Relaxed structures: Im-3m Li(100) on Pnnm Zr2Se(110)

6 cells of Li(100) on 1 of Zr2Se(110), with [001] along [001]; the film is strained by +4.2% and −2.8% in the plane and −1.5% along its normal. The learned potential PET-MAD placed the film on the substrate, for up to three pairs of terminations. DFT then relaxed up to 6 Å on each side of the interface, with the rest of the substrate held and the rest of the film rigid, and the same atoms of each slab alone.

The interface (Li42Se24Zr48), relaxed in r2SCAN+rVV10:
114
Lattice="3.618 0 0 0 20.2616 0 0 0 44.8" pbc="T T F"
Zr 1.811 7.873 7.172
Se 0.003 12.833 7.778
Zr 1.809 14.903 7.801
Se 1.805 5.263 7.948
Se 0.001 16.951 8.101
Zr 0.003 10.024 8.158
Zr 3.616 3.307 8.426
Zr 3.614 19.662 8.64
Se 1.808 1.4 9.156
Zr 3.614 6.572 9.665
Se 1.809 8.717 9.742
Zr 1.811 12.093 9.721
Zr 0 14.746 10.104
Zr 1.809 17.316 10.198
Zr 1.806 4.104 10.651
Se 0.001 19.161 11.192
Zr 0 1.596 11.386
Zr 0 9.775 11.488
Se 0.002 12.495 11.763
Zr 1.806 7.302 12.217
Zr 1.809 14.351 12.681
Zr 0 16.928 12.851
Zr 0 4.802 13.146
Se 1.809 2.696 13.159
Zr 1.809 19.569 13.17
Se 1.809 9.935 13.552
Zr 0 11.893 14.412
Se 1.809 6.115 14.74
Zr 0 8.204 14.713
Se 0 14.801 14.738
Zr 0 1.406 14.759
Se 0 18.816 15.114
Zr 1.809 16.75 15.433
Zr 1.809 3.652 15.925
Zr 1.809 13.522 16.347
Zr 1.809 10.213 16.413
Zr 1.809 20.084 16.835
Zr 1.809 6.985 17.328
Se 0 4.92 17.646
Zr 0 2.067 18.001
Se 0 8.935 18.022
Zr 0 15.531 18.047
Se 1.809 17.62 18.02
Zr 0 11.843 18.348
Se 1.809 13.801 19.208
Se 1.809 0.777 19.601
Zr 1.809 4.166 19.59
Zr 0 18.933 19.614
Zr 0 6.807 19.909
Zr 1.809 9.384 20.079
Zr 1.809 16.421 20.554
Se 0 11.23 20.985
Zr 0 1.885 21.334
Zr 0 13.944 21.274
Se 0 4.606 21.604
Zr 1.809 19.649 22.137
Zr 1.809 6.434 22.557
Zr 0 9.028 22.709
Zr 1.809 11.684 22.998
Se 1.809 14.971 23.033
Zr 0 17.109 23.111
Se 1.809 2.041 23.396
Zr 0 4.021 24.224
Zr 0 0.346 24.563
Se 0 6.888 24.622
Zr 0 13.696 24.649
Se 1.809 18.458 24.797
Se 0 10.945 24.909
Zr 1.809 8.883 25.226
Zr 1.81 15.838 25.687
Zr 1.81 2.501 26.201
Zr 1.809 5.572 26.213
Li 0.001 18.163 26.768
Li 0.002 11.024 27.365
Li 0.001 7.686 27.559
Li 0.003 14.239 27.681
Li 0.002 0.722 27.853
Li 0.001 4.115 28.101
Li 1.814 16.228 28.942
Li 1.811 9.309 29.017
Li 1.812 12.63 29.235
Li 1.811 19.208 29.176
Li 1.812 6.009 29.282
Li 1.811 2.453 29.465
Li 0.003 10.923 30.824
Li 0.004 14.427 30.837
Li 0.003 0.703 30.92
Li 0.003 7.648 30.91
Li 0.004 17.647 30.909
Li 0.003 4.252 31.002
Li 1.812 2.506 32.602
Li 1.812 5.883 32.602
Li 1.812 9.26 32.602
Li 1.812 12.637 32.602
Li 1.812 16.014 32.602
Li 1.812 19.391 32.602
Li 0.002 0.822 34.264
Li 0.002 4.199 34.264
Li 0.002 7.576 34.264
Li 0.002 10.953 34.264
Li 0.002 14.33 34.264
Li 0.002 17.707 34.264
Li 1.814 2.517 35.906
Li 1.814 5.894 35.906
Li 1.814 9.271 35.906
Li 1.814 12.648 35.906
Li 1.814 16.025 35.906
Li 1.814 19.401 35.906
Li 0.004 0.83 37.729
Li 0.004 4.207 37.729
Li 0.004 7.584 37.729
Li 0.004 10.961 37.729
Li 0.004 14.338 37.729
Li 0.004 17.715 37.729

The strained slab of Im-3m Li(100) alone (Li42), relaxed in r2SCAN+rVV10:
42
Lattice="3.618 0 0 0 20.2616 0 0 0 24" pbc="T T F"
Li 0 0.846 6.886
Li 0.017 4.228 6.871
Li 3.616 7.601 6.876
Li 0.005 10.971 6.891
Li 0.008 14.348 6.876
Li 0.019 17.725 6.884
Li 1.818 2.54 8.69
Li 1.815 5.907 8.704
Li 1.816 9.274 8.706
Li 1.817 12.666 8.706
Li 1.821 16.028 8.705
Li 1.82 19.415 8.701
Li 0.007 0.84 10.334
Li 0.006 4.209 10.341
Li 0.008 7.588 10.347
Li 0.006 10.963 10.34
Li 0.009 17.72 10.337
Li 0.008 14.341 10.351
Li 1.817 2.522 12.003
Li 1.817 5.899 12.003
Li 1.817 9.275 12.003
Li 1.817 12.652 12.003
Li 1.817 16.029 12.003
Li 1.817 19.406 12.003
Li 0.007 0.837 13.664
Li 0.007 4.214 13.664
Li 0.007 7.591 13.664
Li 0.007 10.968 13.664
Li 0.007 14.345 13.664
Li 0.007 17.722 13.664
Li 1.818 2.532 15.307
Li 1.818 5.909 15.307
Li 1.818 9.286 15.307
Li 1.818 12.663 15.307
Li 1.818 16.04 15.307
Li 1.818 19.417 15.307
Li 0.009 0.845 17.129
Li 0.009 4.222 17.129
Li 0.009 7.599 17.129
Li 0.009 10.976 17.129
Li 0.009 14.353 17.129
Li 0.009 17.73 17.129

The interface (Li42Se24Zr48), relaxed in r2SCAN+rVV10:
114
Lattice="3.618 0 0 0 20.2616 0 0 0 44.8" pbc="T T F"
Zr 1.804 10.333 7.26
Zr 1.808 13.285 7.26
Zr 1.81 20.189 7.802
Zr 1.808 7.014 8.3
Se 0 4.925 8.352
Se 1.807 17.567 8.58
Zr 0.002 2.098 8.781
Se 3.617 8.976 8.805
Zr 0 15.475 8.804
Zr 0.001 11.827 9.212
Se 1.809 13.808 9.982
Zr 1.81 4.208 10.33
Zr 3.615 18.902 10.284
Se 1.809 0.787 10.366
Zr 0 6.818 10.695
Zr 1.806 9.394 10.888
Zr 1.807 16.434 11.252
Se 0.001 11.237 11.832
Zr 0.001 1.871 12.108
Zr 0.001 13.964 12.065
Se 0 4.597 12.387
Zr 1.809 19.664 12.844
Zr 1.809 6.44 13.319
Zr 0 9.017 13.489
Zr 1.809 11.658 13.808
Se 1.809 15.046 13.797
Zr 0 17.152 13.784
Se 1.809 2.023 14.19
Zr 0 3.981 15.05
Zr 0 0.292 15.351
Se 0 6.889 15.376
Zr 0 13.756 15.397
Se 1.809 18.465 15.378
Se 0 10.904 15.751
Zr 1.809 8.838 16.071
Zr 1.809 16.002 16.563
Zr 1.809 5.61 16.985
Zr 1.809 2.302 17.051
Zr 1.809 12.172 17.473
Zr 1.809 19.335 17.965
Se 0 17.27 18.285
Zr 0 14.417 18.639
Se 0 1.023 18.66
Zr 0 7.62 18.685
Se 1.809 9.708 18.658
Zr 0 3.931 18.986
Se 1.809 5.889 19.846
Se 1.809 13.127 20.239
Zr 1.809 16.516 20.228
Zr 0 11.021 20.252
Zr 0 19.157 20.547
Zr 1.809 1.472 20.718
Zr 1.8 8.533 21.185
Se 3.615 3.311 21.625
Zr 3.608 6.039 21.894
Zr 3.614 14.234 21.972
Se 0 16.953 22.266
Zr 1.8 11.757 22.778
Zr 1.809 18.789 23.244
Zr 3.616 1.093 23.375
Zr 1.803 3.72 23.648
Se 1.79 7.145 23.606
Zr 3.596 9.271 23.751
Se 1.803 14.401 24.072
Zr 0.001 16.32 24.842
Zr 3.595 5.811 25.132
Zr 3.6 12.621 25.149
Se 0.004 19.139 25.364
Se 1.77 10.55 25.501
Se 3.612 3.026 25.606
Zr 1.81 0.95 25.908
Zr 1.757 7.88 26.284
Li 1.867 14.632 26.645
Li 1.818 17.9 26.664
Li 1.785 4.28 26.921
Li 3.512 10.134 27.312
Li 3.554 2.64 28.076
Li 0.001 19.492 28.063
Li 3.45 6.389 28.204
Li 1.573 12.356 28.191
Li 0.138 15.933 28.197
Li 1.648 1.133 29.289
Li 1.431 8.6 29.349
Li 1.517 4.835 29.614
Li 2.013 17.511 30.054
Li 3.19 13.824 30.423
Li 3.212 10.639 30.483
Li 3.217 3.183 30.913
Li 3.194 6.881 30.997
Li 3.308 20.163 30.997
Li 1.361 1.812 32.582
Li 1.361 5.189 32.582
Li 1.361 8.566 32.582
Li 1.361 11.943 32.582
Li 1.361 15.32 32.582
Li 1.361 18.697 32.582
Li 3.169 0.128 34.243
Li 3.169 3.505 34.243
Li 3.169 6.882 34.243
Li 3.169 10.258 34.243
Li 3.169 13.636 34.243
Li 3.169 17.012 34.243
Li 1.362 1.823 35.886
Li 1.362 5.2 35.886
Li 1.362 8.577 35.886
Li 1.362 11.954 35.886
Li 1.362 15.33 35.886
Li 1.362 18.707 35.886
Li 3.171 0.136 37.708
Li 3.171 3.513 37.708
Li 3.171 6.89 37.708
Li 3.171 10.267 37.708
Li 3.171 13.643 37.708
Li 3.171 17.02 37.708

The interface (Li42Se24Zr48), relaxed in r2SCAN+rVV10:
114
Lattice="3.618 0 0 0 20.2616 0 0 0 44.8" pbc="T T F"
Zr 1.808 13.461 6.987
Zr 1.81 20.188 7.489
Se 0.002 4.904 8.1
Zr 1.808 6.971 8.131
Se 1.806 17.583 8.296
Se 3.617 9.027 8.444
Zr 0.003 2.091 8.467
Zr 3.617 15.499 8.556
Zr 3.617 11.848 8.81
Se 1.809 13.769 9.685
Zr 1.811 4.162 10.044
Zr 3.616 18.915 9.988
Se 1.81 0.797 10.055
Zr 3.616 6.817 10.429
Zr 1.807 9.382 10.551
Zr 1.808 16.444 10.961
Se 0 11.237 11.478
Zr 0.001 1.858 11.806
Zr 0.001 13.944 11.76
Se 0.001 4.578 12.087
Zr 1.809 19.664 12.53
Zr 1.809 6.44 13.005
Zr 0 9.017 13.175
Zr 1.809 11.658 13.495
Se 1.809 15.046 13.483
Zr 0 17.152 13.47
Se 1.809 2.023 13.876
Zr 0 3.981 14.736
Zr 0 0.292 15.037
Se 0 6.889 15.062
Zr 0 13.756 15.083
Se 1.809 18.465 15.064
Se 0 10.904 15.438
Zr 1.809 8.838 15.757
Zr 1.809 16.002 16.249
Zr 1.809 2.302 16.737
Zr 1.809 5.61 16.672
Zr 1.809 12.172 17.16
Zr 1.809 19.335 17.652
Se 0 17.27 17.971
Se 0 1.023 18.346
Se 1.809 9.708 18.344
Zr 0 14.417 18.325
Zr 0 7.62 18.372
Zr 0 3.931 18.672
Se 1.809 5.889 19.532
Zr 0 11.021 19.938
Se 1.809 13.127 19.926
Zr 1.809 16.516 19.914
Zr 0 19.157 20.233
Zr 1.809 1.472 20.404
Zr 1.809 8.509 20.878
Se 0 3.321 21.308
Zr 3.618 6.035 21.593
Zr 3.617 14.243 21.655
Se 3.618 16.948 21.967
Zr 1.808 11.729 22.443
Zr 1.808 18.811 22.849
Zr 3.617 1.107 22.999
Zr 1.808 3.806 23.318
Se 1.808 7.044 23.36
Zr 3.617 9.187 23.431
Se 1.807 14.425 23.712
Zr 3.616 16.355 24.642
Zr 3.616 12.683 24.811
Se 3.617 19.148 24.939
Zr 3.617 5.777 24.979
Se 1.807 10.533 25.104
Se 3.617 3.021 25.213
Zr 1.807 0.953 25.413
Zr 1.805 7.927 26.013
Zr 1.804 14.671 26.469
Li 3.611 10.278 27.064
Li 3.611 19.556 27.501
Li 3.606 2.924 27.662
Li 3.607 16.685 27.894
Li 3.603 6.307 27.981
Li 3.607 13.054 28.21
Li 1.795 1.09 29.107
Li 1.785 8.293 29.233
Li 1.793 4.627 29.418
Li 1.795 11.281 29.464
Li 1.796 18.23 29.599
Li 1.792 14.9 29.656
Li 3.6 2.889 30.954
Li 3.598 6.441 31.063
Li 3.599 9.711 31.145
Li 3.6 13.077 31.14
Li 3.602 19.922 31.095
Li 3.601 16.529 31.174
Li 1.79 1.297 32.804
Li 1.79 4.674 32.804
Li 1.79 8.05 32.804
Li 1.79 11.427 32.804
Li 1.79 14.804 32.804
Li 1.79 18.181 32.804
Li 3.598 2.989 34.465
Li 3.598 6.366 34.465
Li 3.598 9.743 34.465
Li 3.598 13.12 34.465
Li 3.598 16.497 34.465
Li 3.598 19.874 34.465
Li 1.792 1.307 36.108
Li 1.792 4.684 36.108
Li 1.792 8.061 36.108
Li 1.792 11.438 36.108
Li 1.792 14.815 36.108
Li 1.792 18.192 36.108
Li 3.6 2.997 37.93
Li 3.6 6.374 37.93
Li 3.6 9.751 37.93
Li 3.6 13.128 37.93
Li 3.6 16.505 37.93
Li 3.6 19.882 37.93
